Relaxed structures from a DFT study of Ti(CH3)I3 adsorbed on Al-terminated Al3Ti(110)

They can include metastable forms and reference structures, such as a clean host or a free molecule. Learned potentials proposed many of the starting structures, and made any amorphous part.

A slab (Al66CH3I3Ti19, net moment 0.3 μB), relaxed in rev-vdW-DF2 with the first 48 atoms held:
92
Lattice="10.842 0 0 -2.7105 12.9145 0 0 0 25" pbc="T T F"
Al 1.355 2.152 6
Al 4.066 2.152 6
Al 6.776 2.152 6
Al 9.487 2.152 6
Al -1.355 6.457 6
Al 1.355 6.457 6
Al 4.066 6.457 6
Al 6.776 6.457 6
Al -1.355 10.762 6
Al 1.355 10.762 6
Al 4.066 10.762 6
Al 6.776 10.762 6
Al 0 0 7.355
Ti 2.711 0 7.355
Al 5.421 0 7.355
Ti 8.132 0 7.355
Ti 0 4.305 7.355
Al 2.71 4.305 7.355
Ti 5.421 4.305 7.355
Al 8.132 4.305 7.355
Al 0 8.61 7.355
Ti 2.711 8.61 7.355
Al 5.421 8.61 7.355
Ti 8.131 8.61 7.355
Al 1.355 2.152 8.71
Al 4.066 2.152 8.71
Al 6.776 2.152 8.71
Al 9.487 2.152 8.71
Al -1.355 6.457 8.71
Al 1.355 6.457 8.71
Al 4.066 6.457 8.71
Al 6.776 6.457 8.71
Al -1.355 10.762 8.71
Al 1.355 10.762 8.71
Al 4.066 10.762 8.71
Al 6.776 10.762 8.71
Ti 0 0 10.066
Al 2.711 0 10.066
Ti 5.421 0 10.066
Al 8.132 0 10.066
Al 0 4.305 10.066
Ti 2.71 4.305 10.066
Al 5.421 4.305 10.066
Ti 8.132 4.305 10.066
Ti 0 8.61 10.066
Al 2.711 8.61 10.066
Ti 5.421 8.61 10.066
Al 8.131 8.61 10.066
Al 1.353 2.143 11.388
Al 4.064 2.149 11.409
Al 9.485 2.148 11.369
Al 6.781 2.154 11.379
Al -1.355 6.464 11.413
Al 1.353 6.459 11.411
Al 4.064 6.452 11.41
Al 6.777 6.458 11.412
Al -1.352 10.766 11.437
Al 1.36 10.768 11.378
Al 4.072 10.763 11.365
Al 6.775 10.759 11.37
Ti 2.716 -0.001 12.844
Ti 8.132 -0.001 12.763
Ti -0.004 4.291 12.771
Ti 5.429 4.289 12.774
Ti 2.716 8.62 12.76
Ti 8.125 8.636 12.786
Al 5.435 0.007 12.931
Al 8.121 12.912 12.907
Al 2.715 4.288 12.997
Al 8.134 4.338 12.967
Al -0.007 8.645 12.995
Al 5.418 8.573 12.952
Al 6.803 2.157 14.021
Al 9.46 2.154 14.021
Al 6.743 10.749 13.992
Al 4.095 10.756 14.004
Al 1.34 2.16 14.087
Al 4.086 2.159 14.139
Al -1.35 6.467 14.072
Al 1.356 6.46 14.068
Al 4.062 6.453 14.07
Al 6.777 6.46 14.073
Al 1.385 10.739 14.07
Al -1.383 10.801 14.225
Ti -0.064 12.801 15.631
C -1.52 11.07 16.326
H -1.348 9.995 16.519
H 8.26 11.293 16.506
I 0.566 1.534 16.701
I 4.357 1.888 16.832
I 1.891 11.004 16.756
H -0.968 11.564 17.161

A slab (Al66CH3I3Ti19, net moment 0.6 μB), relaxed in rev-vdW-DF2 with the first 48 atoms held:
92
Lattice="10.842 0 0 -2.7105 12.9145 0 0 0 25" pbc="T T F"
Al 1.355 2.152 6
Al 4.066 2.152 6
Al 6.776 2.152 6
Al 9.487 2.152 6
Al -1.355 6.457 6
Al 1.355 6.457 6
Al 4.066 6.457 6
Al 6.776 6.457 6
Al -1.355 10.762 6
Al 1.355 10.762 6
Al 4.066 10.762 6
Al 6.776 10.762 6
Al 0 0 7.355
Ti 2.711 0 7.355
Al 5.421 0 7.355
Ti 8.132 0 7.355
Ti 0 4.305 7.355
Al 2.71 4.305 7.355
Ti 5.421 4.305 7.355
Al 8.132 4.305 7.355
Al 0 8.61 7.355
Ti 2.711 8.61 7.355
Al 5.421 8.61 7.355
Ti 8.131 8.61 7.355
Al 1.355 2.152 8.71
Al 4.066 2.152 8.71
Al 6.776 2.152 8.71
Al 9.487 2.152 8.71
Al -1.355 6.457 8.71
Al 1.355 6.457 8.71
Al 4.066 6.457 8.71
Al 6.776 6.457 8.71
Al -1.355 10.762 8.71
Al 1.355 10.762 8.71
Al 4.066 10.762 8.71
Al 6.776 10.762 8.71
Ti 0 0 10.066
Al 2.711 0 10.066
Ti 5.421 0 10.066
Al 8.132 0 10.066
Al 0 4.305 10.066
Ti 2.71 4.305 10.066
Al 5.421 4.305 10.066
Ti 8.132 4.305 10.066
Ti 0 8.61 10.066
Al 2.711 8.61 10.066
Ti 5.421 8.61 10.066
Al 8.131 8.61 10.066
Al 1.364 2.163 11.397
Al 4.074 2.158 11.37
Al 6.772 2.155 11.376
Al 9.482 2.164 11.413
Al -1.355 6.46 11.408
Al 1.352 6.462 11.412
Al 4.065 6.457 11.416
Al 6.778 6.455 11.412
Al 6.769 10.748 11.389
Al -1.344 10.752 11.443
Al 1.36 10.764 11.373
Al 4.06 10.76 11.367
Ti 2.721 0 12.745
Ti 8.133 0.004 12.75
Ti 0.004 4.314 12.752
Ti 5.424 4.307 12.775
Ti 2.709 8.611 12.773
Ti 8.132 8.604 12.755
Al 5.427 0.006 12.949
Al -2.706 12.901 12.876
Al 2.71 4.314 12.98
Al 8.138 4.31 12.979
Al -0.01 8.627 13.013
Al 5.423 8.599 12.964
Al 4.08 2.158 14.008
Al 6.769 2.154 14.015
Al 1.378 10.765 13.991
Al 4.06 10.763 14.004
Al 1.331 2.177 14.088
Al 9.505 2.162 14.145
Al 1.358 6.449 14.066
Al -1.353 6.459 14.064
Al 4.067 6.459 14.077
Al 6.777 6.474 14.07
Al 6.788 10.726 14.075
Al -1.361 10.818 14.237
Ti 8.15 12.819 15.613
C -1.228 11.142 16.361
H -1.343 10.051 16.508
H -0.179 11.418 16.534
I 2.076 1.601 16.717
I 9.111 1.897 16.845
I 6.198 10.974 16.768
H -1.802 11.556 17.223
